Relaxed crystal structures

La2Ni2Sn3Sb (Pmma), relaxed in r2SCAN:
{"group": "Pmma", "cell": {"a": 4.618, "b": 4.538, "c": 18.057}, "sites": [["La", "2e", 0.25, 0, 0.1066], ["La", "2f", 0.25, 0.5, 0.6095], ["Ni", "2e", 0.25, 0, 0.3155], ["Ni", "2f", 0.25, 0.5, 0.8157], ["Sn", "2e", 0.25, 0, 0.453], ["Sb", "2f", 0.25, 0.5, 0.9508], ["Sn", "2e", 0.25, 0, 0.7499], ["Sn", "2f", 0.25, 0.5, 0.2497]]}

Ba2Ni2Sn3Sb (Pmma), relaxed in r2SCAN:
{"group": "Pmma", "cell": {"a": 4.686, "b": 4.809, "c": 18.666}, "sites": [["Ba", "2e", 0.25, 0, 0.1035], ["Ba", "2f", 0.25, 0.5, 0.6084], ["Ni", "2e", 0.25, 0, 0.3143], ["Ni", "2f", 0.25, 0.5, 0.8126], ["Sn", "2e", 0.25, 0, 0.4526], ["Sb", "2f", 0.25, 0.5, 0.9471], ["Sn", "2e", 0.25, 0, 0.7488], ["Sn", "2f", 0.25, 0.5, 0.2481]]}

BaLa2Ni3Sn6 (Cmcm), relaxed in r2SCAN:
{"group": "Cmcm", "cell": {"a": 4.6, "b": 55.472, "c": 4.585}, "sites": [["Ba", "4c", 0, 0.038, 0.25], ["La", "4c", 0, 0.7043, 0.25], ["La", "4c", 0, 0.3678, 0.25], ["Ni", "4c", 0, 0.1086, 0.25], ["Ni", "4c", 0, 0.7713, 0.25], ["Ni", "4c", 0, 0.4368, 0.25], ["Sn", "4c", 0, 0.586, 0.25], ["Sn", "4c", 0, 0.1531, 0.25], ["Sn", "4c", 0, 0.2498, 0.25], ["Sn", "4c", 0, 0.816, 0.25], ["Sn", "4c", 0, 0.9135, 0.25], ["Sn", "4c", 0, 0.4842, 0.25]]}

Ba4La12Ni16Sn29Sb3 (Cmm2), relaxed in r2SCAN:
{"group": "Cmm2", "cell": {"a": 9.178, "b": 9.182, "c": 36.735}, "sites": [["Sn", "2a", 0, 0, 0.1298], ["La", "2a", 0, 0, 0.309], ["Ni", "2a", 0, 0, 0.4101], ["Sn", "2a", 0, 0, 0.4776], ["Sn", "2a", 0, 0, 0.6237], ["La", "2a", 0, 0, 0.8015], ["Ni", "2a", 0, 0, 0.9056], ["Sn", "2a", 0, 0, 0.9753], ["Sn", "2b", 0, 0.5, 0.1306], ["La", "2b", 0, 0.5, 0.3088], ["Ni", "2b", 0, 0.5, 0.4102], ["Sn", "2b", 0, 0.5, 0.4776], ["Sn", "2b", 0, 0.5, 0.6238], ["La", "2b", 0, 0.5, 0.8016], ["Ni", "2b", 0, 0.5, 0.9045], ["Sb", "2b", 0, 0.5, 0.974], ["Sn", "4d", 0.2494, 0, 0.8717], ["La", "4d", 0.2501, 0, 0.693], ["Ni", "4d", 0.2501, 0, 0.5917], ["Sn", "4d", 0.25, 0, 0.5243], ["Sn", "4d", 0.2501, 0, 0.3781], ["La", "4d", 0.2501, 0, 0.2002], ["Ni", "4d", 0.2495, 0, 0.0966], ["Sb", "4d", 0.2424, 0, 0.0266], ["Ba", "4e", 0, 0.2558, 0.0561], ["Ni", "4e", 0, 0.2489, 0.164], ["Sn", "4e", 0, 0.2502, 0.2313], ["Sn", "4e", 0, 0.2501, 0.3776], ["La", "4e", 0, 0.2499, 0.5549], ["Ni", "4e", 0, 0.2499, 0.6564], ["Sn", "4e", 0, 0.25, 0.7239], ["Sn", "4e", 0, 0.249, 0.8712], ["Ba", "4c", 0.25, 0.25, 0.9457], ["Ni", "4c", 0.25, 0.25, 0.8379], ["Sn", "4c", 0.25, 0.25, 0.7706], ["Sn", "4c", 0.25, 0.25, 0.6243], ["La", "4c", 0.25, 0.25, 0.447], ["Ni", "4c", 0.25, 0.25, 0.3455], ["Sn", "4c", 0.25, 0.25, 0.2781], ["Sn", "4c", 0.25, 0.25, 0.1307]]}

Ba2La6Ni8Sn15Sb (Pmm2), relaxed in r2SCAN:
{"group": "Pmm2", "cell": {"a": 4.579, "b": 4.587, "c": 36.816}, "sites": [["Sn", "1a", 0, 0, 0.1298], ["La", "1a", 0, 0, 0.3082], ["Ni", "1a", 0, 0, 0.4097], ["Sn", "1a", 0, 0, 0.477], ["Sn", "1a", 0, 0, 0.6232], ["La", "1a", 0, 0, 0.8004], ["Ni", "1a", 0, 0, 0.9045], ["Sn", "1a", 0, 0, 0.9746], ["Sn", "1c", 0.5, 0, 0.8707], ["La", "1c", 0.5, 0, 0.6924], ["Ni", "1c", 0.5, 0, 0.5909], ["Sn", "1c", 0.5, 0, 0.5236], ["Sn", "1c", 0.5, 0, 0.3773], ["La", "1c", 0.5, 0, 0.1998], ["Ni", "1c", 0.5, 0, 0.0957], ["Sb", "1c", 0.5, 0, 0.0249], ["Ba", "1b", 0, 0.5, 0.0563], ["Ni", "1b", 0, 0.5, 0.1637], ["Sn", "1b", 0, 0.5, 0.2309], ["Sn", "1b", 0, 0.5, 0.3771], ["La", "1b", 0, 0.5, 0.5542], ["Ni", "1b", 0, 0.5, 0.6556], ["Sn", "1b", 0, 0.5, 0.7229], ["Sn", "1b", 0, 0.5, 0.8701], ["Ba", "1d", 0.5, 0.5, 0.9439], ["Ni", "1d", 0.5, 0.5, 0.8368], ["Sn", "1d", 0.5, 0.5, 0.7696], ["Sn", "1d", 0.5, 0.5, 0.6234], ["La", "1d", 0.5, 0.5, 0.4464], ["Ni", "1d", 0.5, 0.5, 0.3449], ["Sn", "1d", 0.5, 0.5, 0.2775], ["Sn", "1d", 0.5, 0.5, 0.1303]]}

Ba4La16Ni20Sn37Sb3 (Cm), relaxed in r2SCAN:
{"group": "Cm", "cell": {"a": 9.159, "b": 9.162, "c": 45.912, "beta": 92.86}, "sites": [["Ba", "2a", 0.2671, 0, 0.0445], ["Ba", "2a", 0.7553, 0, 0.0445], ["Ba", "4b", 0.7388, 0.25, 0.9557], ["Sn", "2a", 0.0261, 0, 0.1036], ["Sn", "2a", 0.5263, 0, 0.1042], ["Sn", "4b", 0.9739, 0.2493, 0.8964], ["Ni", "2a", 0.2819, 0, 0.1311], ["Ni", "2a", 0.7841, 0, 0.1311], ["Ni", "4b", 0.7171, 0.25, 0.8692], ["Sn", "2a", 0.2974, 0, 0.1851], ["Sn", "2a", 0.7969, 0, 0.1851], ["Sn", "4b", 0.7029, 0.25, 0.8152], ["La", "2a", 0.0619, 0, 0.2473], ["La", "2a", 0.5618, 0, 0.2472], ["La", "4b", 0.9382, 0.2501, 0.7531], ["Sn", "2a", 0.3258, 0, 0.3025], ["Sn", "2a", 0.8256, 0, 0.3025], ["Sn", "4b", 0.6744, 0.25, 0.6978], ["Ni", "2a", 0.0822, 0, 0.3286], ["Ni", "2a", 0.5822, 0, 0.3287], ["Ni", "4b", 0.9179, 0.2501, 0.6717], ["Sn", "2a", 0.0963, 0, 0.3827], ["Sn", "2a", 0.5963, 0, 0.3827], ["Sn", "4b", 0.9037, 0.25, 0.6176], ["La", "2a", 0.3609, 0, 0.4447], ["La", "2a", 0.8609, 0, 0.4447], ["La", "4b", 0.6391, 0.25, 0.5556], ["Sn", "2a", 0.1249, 0, 0.5], ["Sn", "2a", 0.6248, 0, 0.5], ["Sn", "4b", 0.8752, 0.25, 0.5002], ["Ni", "2a", 0.3814, 0, 0.5262], ["Ni", "2a", 0.8813, 0, 0.5262], ["Ni", "4b", 0.6187, 0.25, 0.4741], ["Sn", "2a", 0.3956, 0, 0.5802], ["Sn", "2a", 0.8956, 0, 0.5802], ["Sn", "4b", 0.6044, 0.25, 0.42], ["La", "2a", 0.1602, 0, 0.6422], ["La", "2a", 0.6602, 0, 0.6422], ["La", "4b", 0.8398, 0.25, 0.3581], ["Sn", "2a", 0.4241, 0, 0.6975], ["Sn", "2a", 0.9241, 0, 0.6975], ["Sn", "4b", 0.5759, 0.2499, 0.3027], ["Ni", "2a", 0.1806, 0, 0.7237], ["Ni", "2a", 0.6807, 0, 0.7237], ["Ni", "4b", 0.8194, 0.25, 0.2766], ["Sn", "2a", 0.1945, 0, 0.7778], ["Sn", "2a", 0.6947, 0, 0.7778], ["Sn", "4b", 0.8054, 0.25, 0.2225], ["La", "2a", 0.4595, 0, 0.84], ["La", "2a", 0.9595, 0, 0.8399], ["La", "4b", 0.5405, 0.2499, 0.1602], ["Sn", "2a", 0.2225, 0, 0.8959], ["Sn", "2a", 0.7246, 0, 0.8959], ["Sn", "4b", 0.7765, 0.25, 0.1043], ["Ni", "2a", 0.4803, 0, 0.9228], ["Ni", "2a", 0.9805, 0, 0.9237], ["Ni", "4b", 0.5196, 0.2505, 0.0769], ["Sb", "2a", 0.4947, 0, 0.9786], ["Sn", "2a", 0.9951, 0, 0.9796], ["Sb", "4b", 0.0051, 0.2424, 0.0207]]}

Ba2Sr2La12Ni16Sn29Sb3 (Cmm2), relaxed in PBEsol:
{"group": "Cmm2", "cell": {"a": 9.091, "b": 9.001, "c": 36.347}, "sites": [["Sn", "2a", 0, 0, 0.1276], ["La", "2a", 0, 0, 0.3076], ["Ni", "2a", 0, 0, 0.4096], ["Sn", "2a", 0, 0, 0.4772], ["Sn", "2a", 0, 0, 0.6238], ["La", "2a", 0, 0, 0.8023], ["Ni", "2a", 0, 0, 0.907], ["Sn", "2a", 0, 0, 0.9763], ["Sn", "2b", 0, 0.5, 0.1285], ["La", "2b", 0, 0.5, 0.3075], ["Ni", "2b", 0, 0.5, 0.4097], ["Sn", "2b", 0, 0.5, 0.4772], ["Sn", "2b", 0, 0.5, 0.6238], ["La", "2b", 0, 0.5, 0.8023], ["Ni", "2b", 0, 0.5, 0.9066], ["Sb", "2b", 0, 0.5, 0.976], ["Sn", "4d", 0.2498, 0, 0.8728], ["La", "4d", 0.25, 0, 0.6933], ["Ni", "4d", 0.2501, 0, 0.5911], ["Sn", "4d", 0.25, 0, 0.5236], ["Sn", "4d", 0.2501, 0, 0.377], ["La", "4d", 0.25, 0, 0.1982], ["Ni", "4d", 0.2505, 0, 0.0949], ["Sb", "4d", 0.2424, 0, 0.0271], ["Sr", "4e", 0, 0.2556, 0.0561], ["Ni", "4e", 0, 0.2488, 0.1624], ["Sn", "4e", 0, 0.2502, 0.2298], ["Sn", "4e", 0, 0.2501, 0.3765], ["La", "4e", 0, 0.25, 0.5547], ["Ni", "4e", 0, 0.2499, 0.657], ["Sn", "4e", 0, 0.25, 0.7245], ["Sn", "4e", 0, 0.2495, 0.872], ["Ba", "4c", 0.25, 0.25, 0.9465], ["Ni", "4c", 0.25, 0.25, 0.8384], ["Sn", "4c", 0.25, 0.25, 0.771], ["Sn", "4c", 0.25, 0.25, 0.6243], ["La", "4c", 0.25, 0.25, 0.4461], ["Ni", "4c", 0.25, 0.25, 0.3439], ["Sn", "4c", 0.25, 0.25, 0.2763], ["Sn", "4c", 0.25, 0.25, 0.1289]]}

Sr4La12Ni16Sn29Sb3 (Cmm2), relaxed in PBEsol:
{"group": "Cmm2", "cell": {"a": 9.074, "b": 8.958, "c": 36.33}, "sites": [["Sn", "2a", 0, 0, 0.1268], ["La", "2a", 0, 0, 0.3075], ["Ni", "2a", 0, 0, 0.41], ["Sn", "2a", 0, 0, 0.4776], ["Sn", "2a", 0, 0, 0.6245], ["La", "2a", 0, 0, 0.8041], ["Ni", "2a", 0, 0, 0.908], ["Sn", "2a", 0, 0, 0.9755], ["Sn", "2b", 0, 0.5, 0.1277], ["La", "2b", 0, 0.5, 0.3074], ["Ni", "2b", 0, 0.5, 0.4101], ["Sn", "2b", 0, 0.5, 0.4777], ["Sn", "2b", 0, 0.5, 0.6246], ["La", "2b", 0, 0.5, 0.8042], ["Ni", "2b", 0, 0.5, 0.9075], ["Sb", "2b", 0, 0.5, 0.9751], ["Sn", "4d", 0.2498, 0, 0.8746], ["La", "4d", 0.25, 0, 0.6944], ["Ni", "4d", 0.25, 0, 0.5917], ["Sn", "4d", 0.25, 0, 0.5241], ["Sn", "4d", 0.2501, 0, 0.3772], ["La", "4d", 0.2498, 0, 0.1976], ["Ni", "4d", 0.2505, 0, 0.0938], ["Sb", "4d", 0.2425, 0, 0.026], ["Sr", "4e", 0, 0.2554, 0.0552], ["Ni", "4e", 0, 0.2488, 0.1619], ["Sn", "4e", 0, 0.2504, 0.2294], ["Sn", "4e", 0, 0.2501, 0.3764], ["La", "4e", 0, 0.25, 0.5553], ["Ni", "4e", 0, 0.2499, 0.6583], ["Sn", "4e", 0, 0.2501, 0.7259], ["Sn", "4e", 0, 0.2494, 0.8736], ["Sr", "4c", 0.25, 0.25, 0.9465], ["Ni", "4c", 0.25, 0.25, 0.8399], ["Sn", "4c", 0.25, 0.25, 0.7724], ["Sn", "4c", 0.25, 0.25, 0.6254], ["La", "4c", 0.25, 0.25, 0.4465], ["Ni", "4c", 0.25, 0.25, 0.3435], ["Sn", "4c", 0.25, 0.25, 0.2759], ["Sn", "4c", 0.25, 0.25, 0.1282]]}

Sr4La12Ni16Sn29Sb3 (Cmm2), relaxed in r2SCAN:
{"group": "Cmm2", "cell": {"a": 9.119, "b": 9.085, "c": 36.737}, "sites": [["Sn", "2a", 0, 0, 0.1268], ["La", "2a", 0, 0, 0.3073], ["Ni", "2a", 0, 0, 0.4099], ["Sn", "2a", 0, 0, 0.4774], ["Sn", "2a", 0, 0, 0.6247], ["La", "2a", 0, 0, 0.8041], ["Ni", "2a", 0, 0, 0.908], ["Sn", "2a", 0, 0, 0.9754], ["Sn", "2b", 0, 0.5, 0.1275], ["La", "2b", 0, 0.5, 0.3072], ["Ni", "2b", 0, 0.5, 0.4099], ["Sn", "2b", 0, 0.5, 0.4775], ["Sn", "2b", 0, 0.5, 0.6248], ["La", "2b", 0, 0.5, 0.8042], ["Ni", "2b", 0, 0.5, 0.9069], ["Sb", "2b", 0, 0.5, 0.9744], ["Sn", "4d", 0.2494, 0, 0.8746], ["La", "4d", 0.25, 0, 0.6945], ["Ni", "4d", 0.2501, 0, 0.5918], ["Sn", "4d", 0.25, 0, 0.5242], ["Sn", "4d", 0.2501, 0, 0.377], ["La", "4d", 0.2501, 0, 0.1975], ["Ni", "4d", 0.2502, 0, 0.094], ["Sb", "4d", 0.2421, 0, 0.0262], ["Sr", "4e", 0, 0.2558, 0.0547], ["Ni", "4e", 0, 0.2489, 0.1617], ["Sn", "4e", 0, 0.2503, 0.2291], ["Sn", "4e", 0, 0.2501, 0.3764], ["La", "4e", 0, 0.25, 0.5553], ["Ni", "4e", 0, 0.2499, 0.6583], ["Sn", "4e", 0, 0.25, 0.7258], ["Sn", "4e", 0, 0.2489, 0.8739], ["Sr", "4c", 0.25, 0.25, 0.9468], ["Ni", "4c", 0.25, 0.25, 0.8401], ["Sn", "4c", 0.25, 0.25, 0.7727], ["Sn", "4c", 0.25, 0.25, 0.6253], ["La", "4c", 0.25, 0.25, 0.4465], ["Ni", "4c", 0.25, 0.25, 0.3435], ["Sn", "4c", 0.25, 0.25, 0.2759], ["Sn", "4c", 0.25, 0.25, 0.1278]]}
